Relaxed structures from a DFT study of PF2 adsorbed on Al-terminated RuAl(100)

They can include metastable forms and reference structures, such as a clean host or a free molecule. Learned potentials proposed many of the starting structures, and made any amorphous part.

A slab (Al48F2PRu36), relaxed in rev-vdW-DF2 with the first 48 atoms held:
87
Lattice="10.7907 0 0 -4.1503 9.9606 0 0 0 25" pbc="T T F"
Al 0 0 6
Al 4.15 0.83 6
Al 8.3 1.66 6
Al 1.66 2.49 6
Al 5.81 3.32 6
Al -0.83 4.15 6
Al 3.32 4.98 6
Al 7.471 5.81 6
Al 0.83 6.64 6
Al 4.98 7.471 6
Al -1.66 8.3 6
Al 2.49 9.131 6
Ru 2.075 0.415 7.496
Ru 6.225 1.245 7.496
Ru -0.415 2.075 7.496
Ru 3.735 2.905 7.496
Ru 7.886 3.735 7.496
Ru 1.245 4.565 7.496
Ru 5.395 5.395 7.496
Ru -1.245 6.225 7.496
Ru 2.905 7.056 7.496
Ru 7.055 7.886 7.496
Ru 0.415 8.716 7.496
Ru 4.565 9.546 7.496
Al 0 0 8.993
Al 4.15 0.83 8.993
Al 8.3 1.66 8.993
Al 1.66 2.49 8.993
Al 5.81 3.32 8.993
Al -0.83 4.15 8.993
Al 3.32 4.98 8.993
Al 7.471 5.81 8.993
Al 0.83 6.64 8.993
Al 4.98 7.471 8.993
Al -1.66 8.3 8.993
Al 2.49 9.131 8.993
Ru 2.075 0.415 10.489
Ru 6.225 1.245 10.489
Ru -0.415 2.075 10.489
Ru 3.735 2.905 10.489
Ru 7.886 3.735 10.489
Ru 1.245 4.565 10.489
Ru 5.395 5.395 10.489
Ru -1.245 6.225 10.489
Ru 2.905 7.056 10.489
Ru 7.055 7.886 10.489
Ru 0.415 8.716 10.489
Ru 4.565 9.546 10.489
Al 0.001 0.001 11.971
Al 4.148 0.83 11.972
Al 8.305 1.664 11.972
Al 1.658 2.487 11.984
Al 5.81 3.322 11.972
Al -0.83 4.148 11.972
Al 3.322 4.983 11.984
Al 7.466 5.807 11.972
Al 0.832 6.641 11.972
Al 4.98 7.469 11.971
Al -1.658 8.306 11.972
Al 2.488 9.125 11.972
Ru 2.071 0.423 13.537
Ru 6.23 1.242 13.527
Ru -0.405 2.075 13.537
Ru 3.72 2.915 13.51
Ru 7.885 3.735 13.536
Ru 1.26 4.555 13.508
Ru 5.386 5.396 13.537
Ru -1.25 6.228 13.527
Ru 2.909 7.047 13.537
Ru 7.056 7.885 13.524
Ru 0.415 8.715 13.536
Ru 4.564 9.546 13.524
Al 4.141 0.856 14.785
Al 8.309 1.663 14.795
Al 5.783 3.318 14.785
Al -0.802 4.153 14.784
Al 7.462 5.808 14.795
Al 0.839 6.613 14.784
Al 4.981 7.473 14.797
Al -1.661 8.309 14.795
Al 2.491 9.122 14.795
Al 6.639 9.959 14.798
Al 1.648 2.473 14.936
Al 3.332 4.998 14.937
P 2.497 3.73 16.813
F 3.518 3.048 17.891
F 1.497 4.395 17.919

A slab (Al48F2PRu36), relaxed in rev-vdW-DF2 with the first 48 atoms held:
87
Lattice="10.7907 0 0 -4.1503 9.9606 0 0 0 25" pbc="T T F"
Al 0 0 6
Al 4.15 0.83 6
Al 8.3 1.66 6
Al 1.66 2.49 6
Al 5.81 3.32 6
Al -0.83 4.15 6
Al 3.32 4.98 6
Al 7.471 5.81 6
Al 0.83 6.64 6
Al 4.98 7.471 6
Al -1.66 8.3 6
Al 2.49 9.131 6
Ru 2.075 0.415 7.496
Ru 6.225 1.245 7.496
Ru -0.415 2.075 7.496
Ru 3.735 2.905 7.496
Ru 7.886 3.735 7.496
Ru 1.245 4.565 7.496
Ru 5.395 5.395 7.496
Ru -1.245 6.225 7.496
Ru 2.905 7.056 7.496
Ru 7.055 7.886 7.496
Ru 0.415 8.716 7.496
Ru 4.565 9.546 7.496
Al 0 0 8.993
Al 4.15 0.83 8.993
Al 8.3 1.66 8.993
Al 1.66 2.49 8.993
Al 5.81 3.32 8.993
Al -0.83 4.15 8.993
Al 3.32 4.98 8.993
Al 7.471 5.81 8.993
Al 0.83 6.64 8.993
Al 4.98 7.471 8.993
Al -1.66 8.3 8.993
Al 2.49 9.131 8.993
Ru 2.075 0.415 10.489
Ru 6.225 1.245 10.489
Ru -0.415 2.075 10.489
Ru 3.735 2.905 10.489
Ru 7.886 3.735 10.489
Ru 1.245 4.565 10.489
Ru 5.395 5.395 10.489
Ru -1.245 6.225 10.489
Ru 2.905 7.056 10.489
Ru 7.055 7.886 10.489
Ru 0.415 8.716 10.489
Ru 4.565 9.546 10.489
Al 1.662 2.493 11.936
Al 4.982 7.473 11.936
Al 4.196 0.835 12.007
Al 8.269 1.664 12.009
Al 5.826 3.293 12.009
Al -0.868 4.149 11.973
Al 3.31 4.986 11.953
Al 7.483 5.775 11.973
Al 0.82 6.656 11.969
Al -1.642 8.297 11.969
Al 2.477 9.174 12.007
Al -4.141 9.953 11.953
Ru 2.102 0.419 13.492
Ru -0.38 2.076 13.472
Ru 3.698 2.896 13.486
Ru 1.229 4.572 13.496
Ru 5.383 5.428 13.472
Ru -1.253 6.213 13.525
Ru 2.898 7.082 13.492
Ru 7.068 7.874 13.496
Ru 0.438 8.75 13.549
Ru 4.571 9.507 13.487
Ru 6.241 1.269 13.718
Ru 7.839 3.665 13.679
Al 3.28 5.013 14.747
Al -4.105 9.936 14.747
Al 1.664 2.487 14.774
Al -0.809 4.138 14.781
Al 7.451 5.825 14.781
Al 0.829 6.666 14.775
Al 4.976 7.473 14.774
Al -1.636 8.309 14.775
Al 8.567 1.489 14.87
Al 5.55 3.501 14.869
Al 4.115 0.84 15.027
Al 2.513 9.102 15.027
P 6.931 2.304 16.144
F 3.878 0.891 16.71
F 2.65 8.904 16.71
